Relaxed point defects in SiS2 (P42/nmc)

Each is one defect in a periodic cell, named by the atoms that it adds and removes. Nearby atoms may have rearranged, and its site needn't be the most stable one. Unless it was free, the lattice is the bulk crystal's, which may come from another functional.

P in place of one S atom (PS31Si16, atomic moments summing to 0.5 μB), relaxed in r2SCAN+rVV10:
48
Lattice="6.7235 6.7235 0 -6.7235 6.7235 0 0 0 11.0764" pbc="T T T"
Si 0.001 6.743 0
Si 0.001 10.076 -0.001
S -3.362 5.046 1.318
S 3.36 5.046 1.317
S -0.001 5.076 1.321
S -3.484 8.408 1.312
S -0.003 8.41 1.347
S 3.478 8.408 1.314
S 0 11.74 1.323
P -0.01 1.683 1.433
S -1.678 3.368 4.194
S 1.687 3.368 4.196
S -5.037 6.722 4.196
S -1.679 6.726 4.191
S 1.686 6.725 4.189
S 5.046 6.721 4.193
S -1.678 10.087 4.191
S 1.686 10.087 4.19
Si -1.68 1.682 5.527
Si 1.684 1.683 5.53
Si -5.041 5.041 5.532
Si -1.682 5.047 5.532
Si 1.682 5.048 5.533
Si 5.042 5.042 5.532
Si -1.679 8.406 5.528
Si 1.683 8.405 5.527
S 0 1.682 6.866
S -3.362 5.045 6.874
S 0 5.047 6.871
S 3.361 5.044 6.874
S -3.359 8.406 6.87
S 0.002 8.406 6.869
S 3.363 8.406 6.868
S 0 11.764 6.871
S -1.679 3.391 9.699
S 1.68 3.393 9.698
S -5.039 6.699 9.696
S -1.679 6.749 9.73
S 1.682 6.75 9.731
S 5.046 6.701 9.701
S -1.681 10.067 9.731
S 1.683 10.066 9.731
Si -3.342 3.377 11.044
Si 3.343 3.377 11.043
Si -3.379 6.715 11.043
Si 3.381 6.716 11.043
Si 0.001 3.386 11.062
Si 0.005 13.427 11.06

P in place of one S atom (PS63Si32, charge -1), relaxed in r2SCAN+rVV10:
96
Lattice="-13.4471 0 0 0 -13.4471 0 -6.7235 -6.7235 11.0764" pbc="T T T"
Si -13.448 -13.361 0.105
Si -13.449 -10.166 0.105
S -10.033 -11.765 1.311
S -6.723 -11.765 1.315
S -3.414 -11.764 1.312
S -13.445 -8.357 1.329
S -10.074 -8.4 1.318
S -6.723 -8.401 1.322
S -3.371 -8.4 1.318
S -13.445 -5.04 1.308
S -10.083 -5.041 1.321
S -6.722 -5.041 1.327
S -3.361 -5.041 1.322
S -13.444 -1.723 1.329
S -10.073 -1.682 1.318
S -6.721 -1.681 1.321
S -3.369 -1.682 1.32
P -13.448 -11.763 1.545
S -15.124 -13.456 4.185
S -11.768 -13.456 4.182
S -8.404 -13.451 4.195
S -5.042 -13.45 4.191
S -15.124 -10.074 4.188
S -11.768 -10.073 4.185
S -8.404 -10.083 4.193
S -5.042 -10.084 4.189
S -15.125 -6.722 4.198
S -11.766 -6.721 4.2
S -8.404 -6.723 4.198
S -5.041 -6.722 4.194
S -15.125 -3.363 4.198
S -11.765 -3.363 4.199
S -8.404 -3.363 4.199
S -5.041 -3.363 4.196
Si -15.123 -15.125 5.534
Si -11.757 -15.124 5.535
Si -8.399 -15.13 5.54
Si -5.035 -15.13 5.536
Si -15.119 -11.767 5.511
Si -11.763 -11.766 5.508
Si -8.399 -11.767 5.529
Si -5.035 -11.767 5.526
Si -15.122 -8.406 5.535
Si -11.758 -8.407 5.536
Si -8.399 -8.405 5.537
Si -5.035 -8.405 5.533
Si -15.122 -5.043 5.537
Si -11.76 -5.043 5.539
Si -8.399 -5.044 5.542
Si -5.037 -5.044 5.539
S -16.804 -15.135 6.874
S -13.441 -15.13 6.873
S -10.076 -15.136 6.879
S -6.715 -15.133 6.873
S -16.798 -11.77 6.857
S -13.44 -11.769 6.852
S -10.085 -11.769 6.857
S -6.716 -11.769 6.865
S -16.805 -8.406 6.872
S -13.44 -8.406 6.875
S -10.075 -8.403 6.877
S -6.715 -8.407 6.87
S -16.803 -5.047 6.875
S -13.442 -5.045 6.877
S -10.079 -5.046 6.878
S -6.717 -5.046 6.875
S -15.127 -16.796 9.719
S -11.772 -16.797 9.719
S -18.489 -13.437 9.717
S -15.127 -13.437 9.722
S -11.772 -13.437 9.722
S -8.411 -13.436 9.718
S -18.488 -10.085 9.717
S -15.127 -10.086 9.721
S -11.771 -10.086 9.722
S -8.41 -10.085 9.718
S -15.126 -6.727 9.719
S -11.771 -6.727 9.72
S -18.503 -16.788 9.752
S -8.396 -16.786 9.751
S -18.502 -6.736 9.755
S -8.395 -6.736 9.754
Si -16.828 -16.814 11.048
Si -10.07 -16.814 11.048
Si -16.827 -6.714 11.049
Si -13.449 -16.807 11.052
Si -6.726 -13.453 11.065
Si -16.817 -13.449 11.058
Si -13.449 -13.445 11.06
Si -10.082 -13.448 11.058
Si -16.816 -10.08 11.057
Si -13.449 -10.083 11.06
Si -10.081 -10.08 11.058
Si -6.725 -10.074 11.065
Si -13.448 -6.721 11.052
Si -10.07 -6.714 11.05

P in place of one S atom (PS63Si32, charge +1), relaxed in r2SCAN+rVV10:
96
Lattice="-13.4471 0 0 0 -13.4471 0 -6.7235 -6.7235 11.0764" pbc="T T T"
Si -10.128 -6.699 0.007
Si -6.766 -6.697 0.012
Si -10.129 -3.352 0.008
Si -6.768 -3.352 0.012
Si -10.175 -13.441 0.058
Si -6.755 -13.441 0.075
Si -10.174 -10.053 0.057
Si -6.754 -10.053 0.075
S -2.81 -11.747 1.201
P -14.02 -11.747 1.331
S -13.503 -8.367 1.298
S -3.386 -8.396 1.309
S -13.479 -5.024 1.342
S -13.505 -1.68 1.301
S -3.388 -1.65 1.308
S -10.327 -11.747 1.396
S -6.63 -11.748 1.408
S -10.146 -8.368 1.37
S -6.746 -8.365 1.38
S -10.123 -5.026 1.35
S -6.761 -5.025 1.355
S -3.403 -5.023 1.351
S -10.148 -1.681 1.369
S -6.748 -1.685 1.379
S -15.139 -13.446 4.23
S -11.789 -13.441 4.202
S -8.417 -13.442 4.195
S -5.043 -13.441 4.208
S -15.137 -10.077 4.23
S -11.789 -10.083 4.203
S -8.416 -10.081 4.196
S -5.043 -10.083 4.207
S -15.139 -6.722 4.208
S -11.782 -6.721 4.197
S -8.416 -6.719 4.194
S -5.051 -6.72 4.199
S -15.14 -3.354 4.209
S -11.783 -3.357 4.196
S -8.416 -3.359 4.194
S -5.051 -3.357 4.2
Si -11.782 -15.125 5.536
Si -8.415 -15.125 5.53
Si -5.049 -15.127 5.542
Si -11.778 -11.763 5.544
Si -8.413 -11.763 5.534
Si -5.047 -11.762 5.548
Si -11.781 -8.4 5.538
Si -8.415 -8.401 5.531
Si -5.049 -8.398 5.541
Si -15.14 -5.039 5.542
Si -11.781 -5.04 5.532
Si -8.414 -5.04 5.53
Si -5.048 -5.039 5.537
Si -15.141 -15.132 5.559
Si -15.136 -11.762 5.566
Si -15.14 -8.392 5.56
S -16.825 -15.131 6.892
S -13.455 -15.128 6.888
S -10.099 -15.123 6.869
S -6.735 -15.122 6.872
S -16.821 -11.763 6.897
S -13.451 -11.763 6.896
S -10.093 -11.764 6.874
S -6.734 -11.764 6.877
S -16.824 -8.396 6.892
S -13.454 -8.397 6.89
S -10.098 -8.406 6.87
S -6.734 -8.406 6.873
S -16.819 -5.04 6.882
S -13.458 -5.04 6.878
S -10.099 -5.04 6.868
S -6.733 -5.04 6.871
S -8.447 -16.682 9.549
S -8.449 -6.806 9.548
S -18.545 -16.805 9.743
S -18.52 -13.425 9.728
S -15.166 -13.441 9.749
S -11.81 -13.433 9.741
S -8.446 -13.393 9.727
S -18.521 -10.065 9.729
S -15.167 -10.052 9.75
S -11.812 -10.058 9.741
S -8.447 -10.097 9.728
S -18.547 -6.686 9.745
S -15.176 -16.818 9.838
S -11.808 -16.83 9.761
S -15.178 -6.674 9.838
S -11.811 -6.659 9.76
Si -10.05 -16.657 10.931
Si -10.052 -6.834 10.931
Si -6.841 -16.706 10.983
Si -6.844 -6.789 10.984
Si -10.123 -13.4 11.064
Si -6.756 -13.398 11.059
Si -10.124 -10.092 11.064
Si -6.757 -10.095 11.06
